Relaxed point defects in Ga4TiO8 (C2/m)

Each is one defect in a periodic cell, named by the atoms that it adds and removes. Nearby atoms may have rearranged, and its site needn't be the most stable one. Unless it was free, the lattice is the bulk crystal's, which may come from another functional.

One interstitial Cl atom (ClGa20O40Ti5, charge -1), loosely relaxed in r2SCAN:
66
Lattice="-5.3417 0 7.8487 -6.1168 7.5577 0.0052 -6.1168 -7.5577 0.0052" pbc="T T T"
Ti -5.988 -1.507 0.007
Ti -12.09 -0.009 0.011
Ti -6.17 1.515 0.01
Ti -6.166 4.533 0.01
Ti -6.306 -4.538 0.067
Cl -2.801 2.986 0.2
O -7.219 0.011 0.646
O -7.212 6.04 0.645
O -7.271 3.026 0.667
O -7.034 -6.225 0.799
O -7.067 -2.854 0.782
O -5.271 -4.53 1.731
O -5.122 -1.463 1.722
O -11.215 -0.052 1.726
O -5.234 1.542 1.734
O -5.227 4.506 1.735
Ga -8.124 -6.008 2.286
Ga -8.117 -3.054 2.296
Ga -8.092 -0.012 2.26
Ga -8.093 3.027 2.313
Ga -8.088 6.067 2.256
O -9.073 -1.527 2.502
O -2.962 0.02 2.484
O -9.084 1.509 2.471
O -9.082 4.547 2.472
Ga -4.882 -3.014 2.847
Ga -11.001 1.505 2.849
O -9.035 -4.53 2.926
Ga -10.975 -1.533 2.878
Ga -4.865 0.023 2.868
Ga -4.874 3.024 2.891
O -6.759 -3.011 3.62
O -12.891 -1.502 3.604
O -6.776 -0.004 3.602
O -12.879 1.503 3.621
O -6.77 3.027 3.631
O -10.787 -2.999 4.284
O -4.667 -1.511 4.254
O -10.783 0.004 4.262
O -4.669 1.49 4.276
O -10.771 3.026 4.257
Ga -12.663 -3.001 5.011
Ga -6.574 -1.499 5.001
Ga -12.69 -0.006 5.003
Ga -6.546 1.495 5.006
Ga -12.674 3.025 5.011
O -8.459 1.513 5.343
O -8.483 -1.505 5.414
O -14.6 -0.003 5.411
O -8.456 4.533 5.354
Ga -9.464 -6.027 5.614
O -8.431 -4.531 5.573
Ga -9.467 -3.037 5.62
Ga -9.474 0.015 5.586
Ga -9.458 3.023 5.614
Ga -9.472 6.034 5.578
O -12.21 -4.532 6.102
O -12.292 -1.5 6.147
O -6.171 -0.004 6.143
O -12.358 1.486 6.142
O -12.357 4.564 6.142
O -10.529 3.025 7.114
O -10.326 -6.046 7.241
O -10.331 -3.021 7.246
O -10.294 0.062 7.234
O -10.285 5.981 7.23

One interstitial Cl atom (ClGa20O40Ti5, charge +1), loosely relaxed in r2SCAN:
66
Lattice="-5.3417 0 7.8487 -6.1168 7.5577 0.0052 -6.1168 -7.5577 0.0052" pbc="T T T"
Cl -9.071 0.688 0.046
Ti -6.12 4.557 0.023
Ti -6.12 7.507 0.025
Ti -6.138 -4.543 0.05
O -7.205 -6.026 0.622
O -7.224 -3.068 0.628
O -7.23 6.051 0.646
O -7.414 0.116 0.664
O -7.216 3.047 0.65
O -5.191 -4.536 1.714
O -5.383 -1.471 1.743
O -5.299 1.502 1.728
O -5.244 4.545 1.731
O -11.39 0.023 1.763
Ga -8.087 -6.047 2.262
Ga -8.092 -3.027 2.272
O -3.001 0.006 2.33
Ga -8.09 3.044 2.286
Ga -8.09 6.06 2.299
O -9.101 -4.54 2.44
Ga -8.108 0.019 2.441
O -9.108 4.558 2.438
O -9.085 -1.51 2.468
O -9.052 1.555 2.743
Ga -4.893 -3.009 2.861
Ga -10.986 -1.504 2.877
Ga -4.869 0.008 2.866
Ga -10.989 1.527 2.901
Ga -4.886 3.035 2.861
O -6.788 -3.025 3.611
O -12.879 -1.513 3.613
O -12.894 1.532 3.605
O -6.776 3.046 3.631
O -6.757 0.009 3.674
O -4.661 -1.517 4.234
O -4.673 1.526 4.212
O -10.767 -3.003 4.266
O -10.77 -0.004 4.282
O -10.79 3.049 4.272
Ga -12.664 -3.013 5.01
Ga -6.547 -1.505 5.019
Ga -12.681 0.011 4.984
Ga -6.562 1.526 5.017
Ga -12.681 3.032 5.009
O -14.622 -0.012 5.142
O -8.461 -4.531 5.411
O -8.452 -1.487 5.429
O -8.444 4.537 5.422
Ga -9.463 -6.049 5.502
O -8.439 1.519 5.541
Ga -9.444 -3.01 5.583
Ga -9.471 0.015 5.634
Ga -9.453 3.032 5.568
Ga -9.459 6.048 5.579
O -12.202 -4.534 6.132
O -6.149 0.021 6.149
O -12.263 1.508 6.126
O -12.307 4.54 6.147
O -12.364 -1.482 6.168
O -10.206 -6.117 7.22
O -10.301 -2.975 7.236
O -10.3 3.047 7.231
O -10.325 6.045 7.219
O -10.355 -0.007 7.273
Ti -11.391 -1.568 7.807
Ti -11.362 1.609 7.83

One interstitial Cl atom (ClGa20O40Ti5, charge +3), loosely relaxed in r2SCAN:
66
Lattice="-5.3417 0 7.8487 -6.1168 7.5577 0.0052 -6.1168 -7.5577 0.0052" pbc="T T T"
Ti -6.169 -4.607 0.006
Ti -0.067 -0.003 0.003
O -7.402 0.151 0.515
Cl -8.835 0.668 0.513
O -7.201 3.017 0.528
O -7.29 -6.032 0.635
O -7.217 -3.023 0.576
O -7.271 6.051 0.634
O -5.26 -4.544 1.708
O -5.313 -1.502 1.736
O -11.424 0.024 1.748
O -5.285 1.515 1.731
O -5.344 4.5 1.726
O -8.966 1.373 2.085
Ga -8.055 -3.01 2.226
Ga -7.96 3.072 2.188
Ga -8.15 -6.044 2.275
Ga -8.101 6.05 2.296
O -9.097 -4.508 2.445
O -9.144 -1.557 2.359
O -9.072 4.501 2.422
O -2.997 -0.01 2.497
Ga -4.868 -3.029 2.846
Ga -11.045 -1.549 2.793
Ga -4.906 -0.001 2.838
Ga -11.164 1.536 2.869
Ga -4.863 3.027 2.875
Ga -8.576 -0.155 3.349
O -6.777 -3.02 3.602
O -12.88 -1.439 3.645
O -6.799 3.008 3.609
O -6.799 0.009 3.67
O -12.945 1.479 3.651
O -10.404 0.078 4.093
O -10.791 -3.016 4.231
O -4.642 -1.494 4.242
O -4.667 1.509 4.234
O -10.745 3.017 4.186
Ga -12.654 -2.986 5.009
Ga -6.488 -1.515 5.007
Ga -12.782 0.018 5.044
Ga -6.527 1.531 5.003
Ga -12.681 3.029 5.006
O -8.495 -1.416 5.262
O -8.478 1.499 5.274
O -8.454 -4.525 5.421
O -8.429 4.593 5.391
Ga -9.442 -2.995 5.52
Ga -9.42 3.071 5.504
Ga -9.519 -5.999 5.591
O -14.592 0.041 5.616
Ga -9.483 6.065 5.612
Ga -9.506 0.055 5.812
O -12.289 -4.513 6.12
O -12.176 -1.44 6.108
O -12.134 1.493 6.071
O -12.289 4.536 6.118
O -6.218 0.013 6.154
O -10.353 -6.052 7.243
O -10.253 -3.03 7.207
O -10.213 3.094 7.192
O -10.344 6.08 7.248
O -10.29 0.005 7.411
Ti -11.325 -1.673 7.825
Ti -11.246 1.679 7.811
Ti -11.463 4.614 7.841

One interstitial Cl atom (ClGa20O40Ti5, atomic moments summing to 0.9 μB), loosely relaxed in r2SCAN:
66
Lattice="-5.3417 0 7.8487 -6.1168 7.5577 0.0052 -6.1168 -7.5577 0.0052" pbc="T T T"
Ti -5.983 -4.501 0.027
Ti -6.096 -1.502 0.033
Ti -12.142 0.001 0.028
Ti -6.195 1.503 0.029
Cl -3.04 2.305 0.013
Ti -6.177 4.558 0.038
O -7.173 -3.021 0.675
O -7.245 -0.012 0.661
O -7.271 3.051 0.662
O -7.224 6.075 0.66
O -7.067 -6.041 0.76
O -5.219 -1.489 1.742
O -5.224 4.525 1.728
O -5.185 -4.509 1.753
O -11.322 -0.01 1.758
O -5.3 1.541 1.753
Ga -8.084 -6.01 2.322
Ga -8.059 -3.02 2.294
Ga -8.087 0.009 2.318
Ga -8.09 3.037 2.319
Ga -8.078 6.076 2.299
O -9.094 1.52 2.4
O -9.073 -1.514 2.477
O -2.965 0.029 2.475
O -9.073 4.562 2.502
O -9.041 -4.499 2.742
Ga -4.858 -2.995 2.897
Ga -10.976 -1.52 2.887
Ga -4.868 0.023 2.869
Ga -10.975 1.518 2.894
Ga -4.87 3.036 2.887
O -6.749 -3 3.632
O -12.881 -1.505 3.629
O -6.751 -0.002 3.621
O -12.868 1.52 3.643
O -6.763 3.047 3.636
O -10.776 -3 4.283
O -4.649 -1.493 4.279
O -10.782 0.002 4.273
O -4.65 1.51 4.268
O -10.776 3.039 4.275
Ga -12.661 -3.019 5.037
Ga -6.556 -1.48 5.018
Ga -12.674 -0.003 5.014
Ga -6.544 1.524 5.013
Ga -12.669 3.04 5.025
O -8.491 1.495 5.15
O -8.46 -1.485 5.422
O -14.576 -0.007 5.413
O -8.447 4.534 5.425
O -8.439 -4.521 5.495
Ga -9.44 -6.038 5.592
Ga -9.443 -3.009 5.591
Ga -9.472 0.018 5.613
Ga -9.434 3.009 5.592
Ga -9.456 6.039 5.615
O -12.228 -4.537 6.152
O -12.298 -1.509 6.162
O -6.195 0.034 6.172
O -12.357 1.508 6.16
O -12.337 4.571 6.157
O -10.479 3.047 7.139
O -10.262 -6.049 7.249
O -10.276 -2.995 7.249
O -10.354 0.032 7.234
O -10.314 6.043 7.25

One interstitial Cl atom (ClGa20O40Ti5, charge +2, atomic moments summing to 0.9 μB), loosely relaxed in r2SCAN:
66
Lattice="-5.3417 0 7.8487 -6.1168 7.5577 0.0052 -6.1168 -7.5577 0.0052" pbc="T T T"
Cl -9.075 0.713 0.035
Ti -6.118 4.557 0.021
Ti -6.158 7.502 0.028
Ti -6.154 -4.54 0.057
O -7.221 -6.036 0.624
O -7.221 -3.058 0.619
O -7.455 0.145 0.645
O -7.212 3.04 0.627
O -7.25 6.052 0.646
O -5.222 -4.539 1.72
O -5.381 -1.466 1.745
O -5.301 1.493 1.731
O -5.269 4.546 1.738
O -11.382 0.019 1.752
Ga -8.091 -6.042 2.268
Ga -8.086 -3.037 2.269
Ga -8.068 3.062 2.265
Ga -8.092 6.05 2.305
O -9.107 -4.54 2.43
O -9.113 4.55 2.434
O -9.087 -1.524 2.463
Ga -8.082 -0.024 2.451
O -2.981 0.005 2.454
O -9.075 1.532 2.523
Ga -4.894 -3.013 2.861
Ga -10.989 -1.506 2.874
Ga -4.872 0.005 2.867
Ga -11.015 1.524 2.898
Ga -4.887 3.038 2.856
O -6.782 -3.023 3.612
O -12.892 -1.496 3.632
O -12.906 1.517 3.622
O -6.787 3.039 3.625
O -6.753 0.008 3.678
O -4.65 -1.509 4.24
O -4.677 1.526 4.206
O -10.773 -3.004 4.263
O -10.753 0.008 4.265
O -10.778 3.033 4.256
Ga -12.662 -3.011 5.013
Ga -6.547 -1.51 5.022
Ga -12.646 0.011 4.989
Ga -6.562 1.53 5.013
Ga -12.679 3.032 5.008
O -8.46 -4.523 5.402
O -8.446 -1.485 5.436
O -14.597 0.01 5.376
O -8.456 1.52 5.43
O -8.441 4.546 5.425
Ga -9.505 -6.002 5.503
Ga -9.443 -3.002 5.572
Ga -9.468 0.012 5.632
Ga -9.45 3.041 5.563
Ga -9.484 6.029 5.601
O -12.203 -4.541 6.131
O -6.146 0.029 6.144
O -12.268 1.51 6.136
O -12.287 4.537 6.14
O -12.328 -1.482 6.165
O -10.188 -6.117 7.244
O -10.288 -2.994 7.239
O -10.28 3.049 7.231
O -10.33 6.049 7.242
O -10.343 -0.001 7.274
Ti -11.359 -1.589 7.798
Ti -11.334 1.614 7.83

One interstitial Be atom (BeGa20O40Ti5, charge +2), loosely relaxed in r2SCAN:
66
Lattice="-5.3417 0 7.8487 -6.1168 7.5577 0.0052 -6.1168 -7.5577 0.0052" pbc="T T T"
Ti -6.076 -4.536 0.03
O -7.2 -6.051 0.603
O -7.2 -3.02 0.602
O -7.253 3.022 0.636
O -7.225 0.031 0.685
O -7.228 6.013 0.684
Be -4.293 3.021 1.012
O -5.253 -1.481 1.746
O -5.111 1.689 1.681
O -5.112 4.355 1.681
O -5.262 -4.536 1.758
O -11.371 -0.033 1.752
O -9.125 -4.536 2.133
Ga -8.048 -6.065 2.232
Ga -8.048 -3.007 2.231
Ga -8.107 0.001 2.319
Ga -8.112 3.021 2.281
Ga -8.108 6.042 2.317
O -9.084 -1.528 2.459
O -2.967 0.014 2.453
O -9.103 1.509 2.473
O -9.103 4.533 2.473
Ga -4.858 0.036 2.847
Ga -4.867 -3.013 2.878
Ga -10.974 -1.549 2.853
Ga -10.984 1.5 2.884
Ga -4.976 3.022 3.163
O -6.792 -3.025 3.601
O -12.864 -1.563 3.605
O -6.747 0.049 3.601
O -12.908 1.511 3.606
O -6.835 3.023 3.666
O -10.762 -3.009 4.282
O -4.664 -1.511 4.257
O -10.779 -0.002 4.264
O -4.644 1.495 4.277
O -10.781 3.023 4.288
Ga -6.552 -1.489 4.975
Ga -12.67 -0.024 4.979
Ga -12.685 3.021 4.951
Ga -12.718 -3.005 5.079
Ga -6.601 1.494 5.071
O -8.476 -4.534 5.308
O -8.445 -1.49 5.408
O -14.563 -0.021 5.413
O -8.475 1.511 5.461
O -8.475 4.539 5.461
Ga -9.426 -6.061 5.615
Ga -9.426 -3.007 5.615
Ga -9.482 0.003 5.616
Ga -9.475 3.025 5.624
Ga -9.487 6.045 5.616
O -12.252 -4.535 6.14
O -6.162 -0.021 6.146
O -12.306 1.533 6.122
O -12.307 4.511 6.121
O -12.28 -1.49 6.154
O -10.268 -6.059 7.254
O -10.268 -3.013 7.254
O -10.343 0.027 7.256
O -10.344 6.016 7.257
O -10.196 3.022 7.353
Ti -11.595 1.447 7.825
Ti -11.597 4.597 7.825
Ti -11.377 -1.54 7.853
Ti -17.494 0.026 7.858

One interstitial F atom (FGa20O40Ti5, charge -1), relaxed in r2SCAN:
66
Lattice="-5.3417 0 7.8487 -6.1168 7.5577 0.0052 -6.1168 -7.5577 0.0052" pbc="T T T"
O -7.255 0.008 0.63
O -7.278 3.022 0.63
O -7.256 6.037 0.629
O -7.136 -6.101 0.672
O -7.136 -2.969 0.672
F -9.002 -4.535 0.812
O -5.219 -4.535 1.704
O -5.225 -1.483 1.715
O -11.342 -0.031 1.72
O -5.273 1.538 1.739
O -5.275 4.505 1.74
Ga -8.243 -5.904 2.166
Ga -8.239 -3.165 2.17
Ga -8.133 -0.046 2.251
Ga -8.123 3.023 2.272
Ga -8.128 6.091 2.252
O -9.126 -1.572 2.415
O -3.008 0.058 2.41
O -9.111 1.492 2.459
O -9.109 4.555 2.46
Ga -4.921 -3.014 2.842
Ga -11.039 1.503 2.847
Ga -11.026 -1.529 2.858
Ga -4.908 0.016 2.854
Ga -4.914 3.022 2.9
O -9.108 -4.535 3.133
O -6.821 -3.036 3.552
O -12.94 -1.498 3.601
O -6.825 -0.016 3.594
O -12.94 1.521 3.556
O -6.824 3.022 3.627
O -4.688 -1.504 4.235
O -10.807 -0.009 4.238
O -10.797 3.023 4.237
O -10.866 -2.987 4.301
O -4.748 1.473 4.297
Ga -12.725 -3.011 5.028
Ga -6.603 -1.524 4.958
Ga -12.723 0.011 4.961
Ga -6.609 1.497 5.023
Ga -12.724 3.022 4.957
O -8.508 -1.518 5.369
O -14.624 0.005 5.376
O -8.508 1.507 5.407
O -8.507 4.538 5.407
Ga -9.484 -6.023 5.561
Ga -9.487 -3.049 5.559
Ga -9.515 -0.008 5.587
Ga -9.509 3.023 5.597
Ga -9.513 6.052 5.59
O -8.434 -4.535 5.667
O -12.354 -1.481 6.138
O -6.237 -0.031 6.132
O -12.312 1.501 6.103
O -12.312 4.544 6.103
O -12.354 -4.536 6.155
O -10.345 -6.058 7.203
O -10.345 -3.014 7.202
O -10.328 0.024 7.234
O -10.412 3.022 7.196
O -10.328 6.02 7.236
Ti -11.447 -4.534 7.848
Ti -11.488 1.515 7.843
Ti -11.489 4.531 7.843
Ti -11.451 -1.513 7.85
Ti -17.568 0.002 7.855

One interstitial F atom (FGa20O40Ti5, charge +1), loosely relaxed in r2SCAN:
66
Lattice="-5.3417 0 7.8487 -6.1168 7.5577 0.0052 -6.1168 -7.5577 0.0052" pbc="T T T"
Ti -12.139 0.052 0.019
Ti -6.102 4.641 0.038
Ti -6.118 -4.531 0.05
Ti -6.127 -1.555 0.078
O -7.201 -6.04 0.638
O -7.206 3.058 0.619
O -7.202 6.065 0.636
O -7.193 -3.152 0.749
F -7.26 0.229 0.942
O -5.182 -4.511 1.726
O -5.221 1.517 1.723
O -5.238 4.532 1.743
O -5.377 -1.479 1.796
O -11.348 0.018 1.762
Ga -8.108 -6.039 2.243
Ga -8.102 3.051 2.226
Ga -8.084 -3.037 2.346
Ga -8.095 6.07 2.252
O -9.088 -1.514 2.446
O -2.999 0.009 2.377
O -9.102 4.564 2.427
O -9.097 -4.537 2.512
O -9.108 1.561 2.516
Ga -8.181 0.032 2.562
Ga -4.879 -3.007 2.893
Ga -10.996 -1.506 2.87
Ga -4.869 0.023 2.896
Ga -11.001 1.552 2.873
Ga -4.875 3.02 2.867
O -12.894 -1.499 3.582
O -12.898 1.564 3.586
O -6.795 2.996 3.58
O -6.78 -3.006 3.671
O -6.764 0.015 3.701
O -10.797 -2.996 4.27
O -4.643 -1.499 4.263
O -10.769 0.013 4.27
O -4.672 1.535 4.261
O -10.792 3.034 4.276
Ga -12.717 -3.106 4.896
Ga -12.696 0.1 4.895
Ga -12.684 3.051 5.047
Ga -6.544 -1.503 5.056
Ga -6.557 1.504 5.062
O -14.593 0.037 5.255
O -8.478 -1.485 5.429
O -8.461 4.54 5.354
O -8.468 -4.497 5.453
O -8.475 1.496 5.455
Ga -9.462 -6.019 5.583
Ga -9.488 -2.997 5.617
Ga -9.453 3.031 5.567
Ga -9.425 6.071 5.604
Ga -9.512 0.004 5.68
O -12.32 -1.511 5.986
O -12.293 -4.518 6.132
O -6.161 0.001 6.177
O -12.309 1.508 6.151
O -12.273 4.546 6.169
O -13.183 -1.248 7.116
O -10.277 -6.047 7.238
O -10.366 -2.961 7.242
O -10.268 3.041 7.234
O -10.272 6.071 7.246
O -10.438 -0.017 7.278
Ti -11.354 1.666 7.841

One interstitial F atom (FGa20O40Ti5, charge +3), loosely relaxed in r2SCAN:
66
Lattice="-5.3417 0 7.8487 -6.1168 7.5577 0.0052 -6.1168 -7.5577 0.0052" pbc="T T T"
Ti -6.098 -4.555 0.046
Ti -6.049 -1.583 0.019
Ti -6.136 1.389 0.051
Ti -11.86 0.031 0.153
O -7.2 -3.108 0.629
O -7.174 3.038 0.643
O -7.253 6.101 0.627
O -7.073 -6.138 0.663
O -7.223 -0.05 0.667
O -5.177 -4.596 1.729
F -5.267 4.55 1.741
O -5.274 -1.553 1.774
O -11.229 -0.079 1.824
O -5.279 1.474 1.781
Ga -8.044 -6.088 2.237
Ga -8.075 -3.092 2.259
Ga -8.064 -0.052 2.318
Ga -8.072 3 2.252
O -9.107 -4.596 2.4
O -9.074 -1.578 2.419
Ga -8.098 6.033 2.411
O -2.967 -0.018 2.465
O -9.035 1.477 2.524
O -9.068 4.515 2.454
Ga -4.849 -3.075 2.859
Ga -4.862 -0.057 2.888
Ga -10.931 1.511 2.938
Ga -4.832 2.892 2.955
Ga -10.873 -1.512 3.065
O -6.759 -3.117 3.588
O -12.806 -1.561 3.602
O -12.858 1.441 3.606
O -6.745 3.02 3.592
O -6.774 -0.035 3.723
O -10.742 -3.113 4.217
O -4.683 -1.551 4.307
O -10.74 -0.001 4.319
O -4.69 1.394 4.33
O -10.755 2.997 4.284
Ga -6.607 -1.64 4.901
Ga -6.61 1.559 4.933
Ga -12.652 -3.068 5.032
Ga -12.643 -0.044 5.041
Ga -12.673 2.925 4.964
O -8.513 -1.585 5.254
O -8.445 -4.598 5.353
O -14.537 -0.091 5.385
O -8.427 4.479 5.4
O -8.417 1.449 5.496
Ga -9.387 -6.126 5.557
Ga -9.451 -3.106 5.613
Ga -9.419 2.967 5.588
Ga -9.439 5.976 5.609
Ga -9.438 -0.058 5.658
O -12.242 -4.609 6.135
O -12.234 -1.566 6.136
O -12.339 4.464 6.121
O -12.289 1.478 6.169
O -6.454 -0.335 6.462
O -10.215 -6.13 7.209
O -10.281 2.997 7.233
O -10.275 -3.065 7.254
O -10.3 -0.045 7.285
O -10.294 5.978 7.26
O -7.36 -0.849 7.457
Ti -11.424 4.369 7.671

One interstitial F atom (FGa20O40Ti5, atomic moments summing to 0.9 μB), loosely relaxed in r2SCAN:
66
Lattice="-5.3417 0 7.8487 -6.1168 7.5577 0.0052 -6.1168 -7.5577 0.0052" pbc="T T T"
Ti -0.064 -0.024 0.001
Ti -6.18 1.546 0.006
F -9.084 -3.022 0.341
O -7.238 -6.025 0.617
O -7.239 -0.017 0.618
O -7.273 3.027 0.627
O -7.272 6.048 0.628
O -7.058 -3.021 0.729
O -5.232 -4.538 1.707
O -5.231 -1.505 1.706
O -11.401 -0.001 1.726
O -5.285 1.513 1.72
O -5.297 4.535 1.732
Ga -8.246 -3.023 2.172
Ga -8.091 -6.04 2.255
Ga -8.095 -0.004 2.254
Ga -8.116 3.031 2.275
Ga -8.115 6.043 2.277
O -2.987 0.009 2.436
O -9.105 1.507 2.441
O -9.123 4.537 2.438
O -9.113 -4.573 2.597
O -9.113 -1.472 2.599
Ga -4.92 -3.02 2.856
Ga -11.029 -1.504 2.86
Ga -4.889 0.011 2.857
Ga -11.006 1.503 2.862
Ga -4.912 3.017 2.854
O -6.832 -3.023 3.558
O -12.918 -1.507 3.617
O -6.791 0.008 3.598
O -12.906 1.505 3.604
O -6.802 3.023 3.611
O -4.686 -1.505 4.238
O -10.801 3.021 4.242
O -10.81 -3.022 4.25
O -10.809 0.01 4.259
O -4.692 1.504 4.254
Ga -12.702 -3.022 5.011
Ga -6.595 -1.517 4.958
Ga -12.699 -0.003 5.005
Ga -6.583 1.518 4.998
Ga -12.71 3.031 4.965
O -8.501 4.538 5.32
O -8.475 -4.538 5.44
O -8.475 -1.502 5.441
O -14.6 -0.013 5.402
O -8.483 1.53 5.395
Ga -9.473 -6.053 5.561
Ga -9.474 -3.02 5.55
Ga -9.474 0.013 5.562
Ga -9.493 3.036 5.597
Ga -9.495 6.04 5.597
O -12.312 -4.523 6.146
O -12.311 -1.52 6.146
O -6.222 0.002 6.12
O -12.339 1.513 6.127
O -12.316 4.537 6.107
O -10.314 -6.077 7.212
O -10.301 -3.021 7.21
O -10.315 0.035 7.212
O -10.379 3.02 7.212
O -10.38 6.053 7.213
Ti -11.35 -4.593 7.807
Ti -11.353 -1.447 7.807
Ti -11.455 4.539 7.829

One interstitial F atom (FGa20O40Ti5, charge +2, atomic moments summing to 0.9 μB), loosely relaxed in r2SCAN:
66
Lattice="-5.3417 0 7.8487 -6.1168 7.5577 0.0052 -6.1168 -7.5577 0.0052" pbc="T T T"
Ti -6.076 -4.609 0.038
Ti -6.058 -1.584 0.028
Ti -6.061 1.433 0.036
Ti -12.05 -0.09 0.237
O -7.198 -3.115 0.62
O -7.191 -0.06 0.643
O -7.126 -6.119 0.728
O -7.182 3.006 0.657
O -7.078 5.899 0.79
O -5.185 -4.621 1.735
F -5.102 4.463 1.748
O -5.242 -1.586 1.77
O -5.233 1.453 1.779
O -11.255 -0.089 1.85
Ga -8.087 -3.114 2.224
Ga -8.05 -6.132 2.318
Ga -8.069 -0.065 2.258
Ga -8.072 2.974 2.267
O -9.067 -1.59 2.442
O -9.054 1.454 2.441
Ga -8.032 5.972 2.356
O -9.076 -4.626 2.471
O -2.939 -0.085 2.49
O -9.06 4.481 2.522
Ga -4.842 -3.105 2.85
Ga -4.84 -0.08 2.875
Ga -10.92 1.488 2.96
Ga -4.806 2.883 2.96
Ga -10.88 -1.537 3.079
O -6.774 -3.141 3.568
O -6.777 -0.058 3.641
O -12.844 1.423 3.647
O -6.715 3.007 3.574
O -12.8 -1.588 3.652
O -10.727 -3.121 4.249
O -4.701 -1.546 4.316
O -10.708 -0.032 4.34
O -4.672 1.389 4.324
O -10.776 3.003 4.285
Ga -6.619 -1.656 4.81
Ga -6.594 1.54 4.906
Ga -12.659 -3.076 5.048
Ga -12.681 2.912 4.984
Ga -12.625 -0.059 5.065
O -8.471 -1.602 5.311
O -8.469 1.521 5.267
O -8.449 -4.625 5.414
O -14.534 -0.076 5.415
O -8.434 4.499 5.422
Ga -9.43 -6.139 5.638
Ga -9.443 -3.113 5.629
Ga -9.459 3.006 5.62
Ga -9.447 5.996 5.611
Ga -9.358 -0.029 5.686
O -12.265 -4.621 6.135
O -12.361 4.498 6.105
O -12.236 -1.58 6.16
O -12.27 1.468 6.178
O -6.426 -0.045 6.286
O -7.547 -0.069 7.075
O -10.317 -6.202 7.245
O -10.344 6 7.225
O -10.273 -3.102 7.264
O -10.288 -0.051 7.274
O -10.304 3.003 7.254
Ti -11.537 4.452 7.733

One interstitial Ag atom (AgGa20O40Ti5, charge +3), loosely relaxed in r2SCAN:
66
Lattice="-5.3417 0 7.8487 -6.1168 7.5577 0.0052 -6.1168 -7.5577 0.0052" pbc="T T T"
Ag -9.183 -2.275 0.008
Ti -6.265 4.466 0.042
Ti -0.082 0.041 0.056
O -7.26 -6.068 0.615
O -7.375 -2.99 0.617
O -7.228 -0.027 0.579
O -7.303 3.002 0.637
O -7.266 6.042 0.617
O -5.364 -4.518 1.743
O -5.294 -1.551 1.718
O -11.399 -0.029 1.726
O -5.32 1.508 1.742
O -5.286 4.53 1.715
O -9.115 -1.587 2.086
Ga -8.078 0.004 2.21
Ga -8.108 -6.083 2.276
Ga -8.118 2.991 2.311
Ga -8.12 6.03 2.266
O -9.11 -4.564 2.431
Ga -8.029 -3.115 2.397
O -3.012 -0.023 2.444
O -9.129 1.479 2.423
O -9.095 4.514 2.549
Ga -4.914 -0.001 2.837
Ga -4.878 -3.043 2.857
Ga -11.062 -1.53 2.868
Ga -11.019 1.497 2.864
Ga -4.891 3.015 2.86
O -12.95 -1.537 3.644
O -6.835 -0.025 3.598
O -12.905 1.495 3.614
O -6.809 3.041 3.644
O -6.765 -3.038 3.669
O -10.75 -3.017 4.222
O -4.711 -1.519 4.185
O -10.773 -0.038 4.214
O -4.683 1.505 4.246
O -10.756 3.025 4.26
Ga -12.639 -3.023 4.997
Ga -6.597 -1.515 4.996
Ga -12.695 -0.01 5.002
Ga -6.567 1.504 4.996
Ga -12.675 2.999 5.023
O -8.493 -1.513 5.323
O -8.459 -4.532 5.417
O -14.594 0.006 5.441
O -8.456 1.525 5.429
Ga -9.467 0.014 5.55
Ga -9.563 6.118 5.462
Ga -9.478 -6.032 5.58
Ga -9.47 -3.03 5.599
Ga -9.508 3 5.641
O -8.473 4.59 5.772
O -12.311 -4.527 6.14
O -12.293 -1.528 6.141
O -6.111 -0.042 6.112
O -12.272 1.493 6.122
O -12.286 4.55 6.137
O -10.333 -6.043 7.242
O -10.325 -3.041 7.247
O -10.279 0.01 7.225
O -10.215 5.992 7.242
O -10.352 3.027 7.279
Ti -11.386 -4.576 7.795
Ti -11.331 -1.44 7.819
Ti -11.456 1.514 7.851

One interstitial Ag atom (AgGa20O40Ti5, charge -1), relaxed in r2SCAN:
66
Lattice="-5.3417 0 7.8487 -6.1168 7.5577 0.0052 -6.1168 -7.5577 0.0052" pbc="T T T"
Ti -6.094 -7.488 0.032
Ti -6.011 -4.535 0.045
Ti -6.093 -1.584 0.031
Ti -6.129 1.417 0.035
Ti -6.128 4.631 0.036
O -7.201 3.022 0.634
O -7.284 -6.039 0.703
O -7.281 -3.028 0.703
O -7.271 0.003 0.67
O -7.279 6.042 0.67
O -5.206 1.519 1.746
O -5.206 4.529 1.747
O -5.219 -4.534 1.773
O -5.236 -1.51 1.764
O -11.356 -0.001 1.772
Ga -8.061 3.022 2.241
Ga -8.093 0.01 2.297
Ga -8.095 6.037 2.298
Ga -8.062 -6.074 2.362
Ga -8.061 -2.994 2.361
O -9.065 -4.534 2.527
O -9.09 -1.502 2.517
O -2.973 -0.009 2.514
O -9.083 1.528 2.505
O -9.082 4.518 2.507
Ga -4.868 -3.011 2.881
Ga -10.992 -1.514 2.886
Ga -4.877 0.004 2.878
Ga -10.986 1.502 2.886
Ga -4.88 3.023 2.889
O -12.886 -1.525 3.629
O -6.768 0.015 3.623
O -6.773 3.023 3.62
O -6.752 -3.01 3.655
O -12.869 1.501 3.661
O -10.811 3.024 4.245
O -10.767 -3.031 4.281
O -4.646 -1.503 4.277
O -10.764 -0.005 4.283
O -4.649 1.522 4.276
Ga -12.672 -3.029 5.015
Ga -6.539 -1.494 5.029
Ga -12.654 -0.015 5.035
Ga -6.552 1.52 5.012
Ga -12.666 3.025 5.056
O -8.444 -4.531 5.376
O -8.443 -1.501 5.379
O -14.557 -0.004 5.388
O -8.474 1.521 5.383
O -8.474 4.529 5.385
Ga -9.519 3.025 5.527
Ga -9.434 -6.047 5.606
Ga -9.436 -3.015 5.606
Ga -9.458 -0.005 5.623
Ga -9.456 6.058 5.624
O -12.311 -1.529 6.15
O -6.197 0.02 6.146
O -12.302 1.501 6.15
O -12.349 -4.533 6.175
O -12.303 4.548 6.151
O -10.229 -6.05 7.234
O -10.225 -3.021 7.235
O -10.337 3.026 7.196
O -10.273 6.044 7.249
O -10.268 0.008 7.25
Ag -8.229 3.02 7.823
